Relaxed structures: P63mc GaN(10-10) on P-3m1 MgAl2C2(10-11)

4 cells of GaN(10-10) on 3 of MgAl2C2(10-11), with [2-423] along [1-10-1]; the film is strained by +1.4% and −2.6% in the plane and +0.2% along its normal. The learned potential PET-MAD placed the film on the substrate, for up to three pairs of terminations. DFT then relaxed up to 6 Å on each side of the interface, with the rest of the substrate held and the rest of the film rigid, and the same atoms of each slab alone.

The interface (42 Al, 42 C, 56 Ga, 21 Mg and 56 N atoms), relaxed in r2SCAN+rVV10:
217
Lattice="-5.0493 -6.4559 0 5.0493 -6.4559 0 0 0 50.4" pbc="T T F"
Al -0.003 -10.642 6.98
Al -1.686 -4.186 6.98
Al 1.68 -4.186 6.98
C -1.684 -9.737 7.421
C 1.682 -9.737 7.421
C -0.001 -3.281 7.421
Mg -3.364 -7.785 7.556
Mg 0.002 -7.785 7.556
Mg 3.369 -7.785 7.556
C -0.001 -12.511 7.794
C -1.685 -6.055 7.794
C 1.682 -6.055 7.794
Al -3.369 -5.281 8.504
Al -0.003 -5.281 8.504
Al 3.364 -5.281 8.504
Al -1.683 -9.259 9.381
Al 1.683 -9.259 9.381
Al 0 -2.803 9.381
C -3.366 -8.408 10.06
C 0 -8.408 10.06
C 3.366 -8.408 10.06
Mg -1.684 -6.582 10.266
Mg 1.682 -6.582 10.266
Mg -0.001 -0.126 10.266
C -3.366 -4.766 10.437
C 0 -4.766 10.437
C 3.366 -4.766 10.437
Al -0.001 -10.354 11.06
Al -1.684 -3.898 11.06
Al 1.683 -3.898 11.06
Al -3.366 -7.944 12.017
Al 0 -7.944 12.017
Al 3.366 -7.944 12.017
C -1.683 -7.09 12.675
C 1.683 -7.09 12.675
C 0 -0.635 12.675
Mg -3.366 -5.266 12.84
Mg 0 -5.266 12.84
Mg 3.366 -5.266 12.84
C 0 -9.896 13.006
C -1.683 -3.441 13.006
C 1.683 -3.441 13.006
Al -1.683 -9.043 13.663
Al 1.683 -9.043 13.663
Al 0 -2.587 13.663
Al -1.683 -6.627 14.618
Al 1.683 -6.627 14.618
Al 0 -0.171 14.618
C -3.366 -5.774 15.276
C 0 -5.774 15.276
C 3.366 -5.774 15.276
Mg 0 -10.405 15.441
Mg -1.683 -3.949 15.441
Mg 1.683 -3.949 15.441
C -1.683 -8.58 15.607
C 1.683 -8.58 15.607
C 0 -2.124 15.607
Al -3.366 -7.727 16.264
Al 0 -7.727 16.264
Al 3.366 -7.727 16.264
Al -3.366 -5.311 17.219
Al 0 -5.311 17.219
Al 3.366 -5.311 17.219
C 0 -10.914 17.877
C -1.683 -4.458 17.877
C 1.683 -4.458 17.877
Mg -1.683 -9.089 18.042
Mg 1.683 -9.089 18.042
Mg 0 -2.633 18.042
C -3.366 -7.264 18.208
C 0 -7.264 18.208
C 3.366 -7.264 18.208
Al 0.005 -12.86 18.858
Al -1.685 -6.404 18.854
Al 1.681 -6.41 18.868
Al -1.681 -3.998 19.83
Al -0.05 -10.479 19.853
Al 1.728 -4.025 19.86
C 1.675 -9.59 20.445
C 0.009 -3.141 20.463
C -1.684 -9.627 20.581
Mg -0.074 -7.811 20.639
Mg 3.399 -7.727 20.552
Mg -3.324 -7.816 20.657
C -0.041 -12.399 20.796
C -1.684 -5.956 20.793
C 1.723 -5.942 20.809
Al -3.412 -5.115 21.444
Al 0.037 -5.129 21.459
Al 3.367 -5.186 21.661
Al 1.668 -8.962 22.335
Al 0.031 -2.585 22.391
Al -1.682 -9.187 22.573
Mg -1.705 -6.606 23.045
C -3.347 -8.314 23.097
C -0.009 -8.292 23.077
C 3.371 -8.381 23.192
C -3.369 -4.765 23.352
C 0.002 -4.697 23.378
Al -1.725 -3.88 23.671
Mg -4.542 -6.648 23.828
Mg 1.222 -6.631 23.877
C 3.373 -4.408 23.924
Al 0.266 -10.111 24.107
Al 1.479 -3.636 24.2
Ga -1.391 -10.103 25.989
N 0.548 -9.98 25.992
N -4.465 -6.736 25.959
N 0.757 -6.744 25.983
N 0.804 -3.506 26.024
Ga -1.106 -6.781 26.133
Ga 3.767 -6.762 26.106
Ga -1.107 -3.504 26.083
N -1.865 -8.372 26.85
Ga 1.238 -8.414 26.836
Ga -3.822 -5.133 26.797
N 3.178 -8.407 26.917
Ga 1.255 -5.161 26.946
N -1.851 -5.149 26.854
Ga 1.258 -1.831 26.854
N 3.156 -5.192 27.002
N 0.698 -11.603 28.723
Ga -1.256 -8.395 28.734
N 0.67 -8.378 28.728
N 0.671 -1.913 28.737
Ga -1.287 -5.152 28.763
Ga 3.819 -5.157 28.793
N 0.637 -5.146 28.778
Ga -1.259 -1.918 28.771
Ga 1.253 -9.989 29.643
Ga -3.791 -6.761 29.647
N -1.858 -6.779 29.642
Ga 1.255 -3.527 29.649
N -1.859 -9.991 29.652
Ga 1.251 -6.77 29.651
N 3.187 -6.769 29.668
N -1.863 -3.535 29.652
Ga -1.264 -9.996 31.498
N 0.67 -9.994 31.502
N -4.379 -6.766 31.502
Ga -1.264 -6.768 31.498
N 0.67 -6.766 31.502
Ga 3.785 -6.768 31.498
Ga -1.264 -3.54 31.498
N 0.67 -3.538 31.502
N -1.855 -8.381 32.41
Ga 1.26 -8.381 32.415
N 3.194 -8.381 32.41
Ga -3.789 -5.153 32.415
N -1.855 -5.153 32.41
Ga 1.26 -5.153 32.415
N 3.194 -5.153 32.41
Ga 1.26 -1.925 32.415
N 0.67 -11.608 34.266
Ga -1.264 -8.382 34.261
N 0.67 -8.38 34.266
Ga -1.264 -5.154 34.261
N 0.67 -5.152 34.266
Ga 3.785 -5.154 34.261
Ga -1.264 -1.926 34.261
N 0.67 -1.924 34.266
N -1.855 -9.995 35.173
Ga 1.26 -9.995 35.178
Ga -3.789 -6.767 35.178
N -1.855 -6.767 35.173
Ga 1.26 -6.767 35.178
N 3.194 -6.767 35.173
N -1.855 -3.539 35.173
Ga 1.26 -3.539 35.178
Ga -1.264 -9.996 37.024
N 0.67 -9.994 37.028
N -4.379 -6.766 37.028
Ga -1.264 -6.768 37.024
N 0.67 -6.766 37.028
Ga 3.785 -6.768 37.024
Ga -1.264 -3.54 37.024
N 0.67 -3.538 37.028
N -1.855 -8.381 37.936
Ga 1.26 -8.381 37.941
N 3.194 -8.381 37.936
Ga -3.789 -5.153 37.941
N -1.855 -5.153 37.936
Ga 1.26 -5.153 37.941
N 3.194 -5.153 37.936
Ga 1.26 -1.925 37.941
N 0.661 -11.61 39.789
Ga -1.277 -8.381 39.796
N 0.661 -8.382 39.789
Ga -1.277 -5.153 39.796
N 0.661 -5.154 39.789
Ga 3.772 -5.153 39.796
Ga -1.277 -1.925 39.796
N 0.661 -1.926 39.789
N -1.85 -9.995 40.698
Ga 1.275 -9.995 40.651
Ga -3.774 -6.767 40.651
N -1.85 -6.767 40.698
Ga 1.275 -6.767 40.651
N 3.199 -6.767 40.698
N -1.85 -3.539 40.698
Ga 1.275 -3.539 40.651
Ga -1.28 -9.995 42.625
N 0.644 -9.996 42.551
N -4.405 -6.768 42.551
Ga -1.28 -6.767 42.625
N 0.644 -6.768 42.551
Ga 3.769 -6.767 42.625
Ga -1.28 -3.539 42.625
N 0.644 -3.54 42.551
Ga 1.415 -8.382 43.179
Ga -3.635 -5.154 43.179
Ga 1.415 -5.154 43.179
Ga 1.415 -1.926 43.179
N -1.845 -8.381 43.44
N 3.204 -8.381 43.44
N -1.845 -5.153 43.44
N 3.204 -5.153 43.44

The strained slab of P63mc GaN(10-10) alone (56 Ga and 56 N atoms), relaxed in r2SCAN+rVV10:
112
Lattice="-5.0493 -6.4559 0 5.0493 -6.4559 0 0 0 30.72" pbc="T T F"
N 0.655 -10.039 6.646
N -4.394 -6.811 6.646
N 0.655 -6.811 6.646
N 0.655 -3.583 6.646
Ga -1.137 -10.039 6.886
Ga -1.138 -6.811 6.886
Ga 3.912 -6.811 6.886
Ga -1.137 -3.583 6.886
Ga 1.221 -8.425 7.448
Ga -3.829 -5.197 7.448
Ga 1.221 -5.197 7.448
Ga 1.221 -1.969 7.448
N -1.902 -8.425 7.528
N 3.148 -8.425 7.528
N -1.902 -5.197 7.528
N 3.148 -5.197 7.528
N 0.651 -11.652 9.385
Ga -1.27 -8.425 9.424
N 0.652 -8.425 9.384
Ga -1.27 -5.197 9.424
N 0.651 -5.197 9.385
Ga 3.78 -5.197 9.424
Ga -1.27 -1.969 9.424
N 0.652 -1.969 9.385
N -1.885 -10.039 10.289
Ga 1.226 -10.038 10.28
Ga -3.823 -6.81 10.28
N -1.885 -6.811 10.289
Ga 1.226 -6.811 10.28
N 3.164 -6.811 10.289
N -1.885 -3.583 10.289
Ga 1.226 -3.583 10.28
Ga -1.287 -10.04 12.138
N 0.648 -10.037 12.143
N -4.401 -6.809 12.143
Ga -1.287 -6.812 12.138
N 0.648 -6.809 12.143
Ga 3.763 -6.812 12.138
Ga -1.287 -3.584 12.138
N 0.648 -3.582 12.143
N -1.878 -8.425 13.05
Ga 1.237 -8.424 13.056
N 3.172 -8.425 13.05
Ga -3.812 -5.196 13.056
N -1.878 -5.197 13.05
Ga 1.238 -5.196 13.056
N 3.172 -5.197 13.05
Ga 1.238 -1.968 13.056
N 0.648 -11.652 14.906
Ga -1.287 -8.426 14.901
N 0.648 -8.424 14.906
Ga -1.287 -5.198 14.901
N 0.648 -5.196 14.906
Ga 3.763 -5.198 14.901
Ga -1.287 -1.97 14.901
N 0.648 -1.968 14.906
N -1.878 -10.039 15.813
Ga 1.237 -10.038 15.819
Ga -3.812 -6.81 15.819
N -1.878 -6.811 15.813
Ga 1.238 -6.81 15.819
N 3.172 -6.811 15.813
N -1.878 -3.583 15.813
Ga 1.238 -3.582 15.819
Ga -1.287 -10.04 17.664
N 0.648 -10.037 17.669
N -4.401 -6.809 17.669
Ga -1.287 -6.812 17.664
N 0.648 -6.809 17.669
Ga 3.763 -6.812 17.664
Ga -1.287 -3.584 17.664
N 0.648 -3.582 17.669
N -1.878 -8.425 18.576
Ga 1.237 -8.424 18.581
N 3.172 -8.425 18.576
Ga -3.812 -5.196 18.581
N -1.878 -5.197 18.576
Ga 1.238 -5.196 18.581
N 3.172 -5.197 18.576
Ga 1.238 -1.968 18.581
N 0.639 -11.653 20.43
Ga -1.3 -8.425 20.437
N 0.639 -8.425 20.43
Ga -1.3 -5.197 20.437
N 0.639 -5.197 20.43
Ga 3.75 -5.197 20.437
Ga -1.3 -1.968 20.437
N 0.639 -1.969 20.43
N -1.872 -10.039 21.338
Ga 1.253 -10.038 21.291
Ga -3.797 -6.81 21.291
N -1.872 -6.811 21.338
Ga 1.253 -6.81 21.291
N 3.177 -6.811 21.338
N -1.872 -3.583 21.338
Ga 1.253 -3.583 21.291
N 0.622 -10.039 23.191
N -4.428 -6.811 23.191
N 0.622 -6.811 23.191
N 0.621 -3.583 23.191
Ga -1.302 -10.038 23.265
Ga -1.302 -6.81 23.265
Ga 3.747 -6.81 23.265
Ga -1.302 -3.582 23.265
Ga 1.392 -8.425 23.819
Ga -3.657 -5.197 23.819
Ga 1.392 -5.197 23.819
Ga 1.392 -1.969 23.819
N -1.867 -8.424 24.08
N 3.182 -8.424 24.08
N -1.867 -5.196 24.08
N 3.182 -5.196 24.08
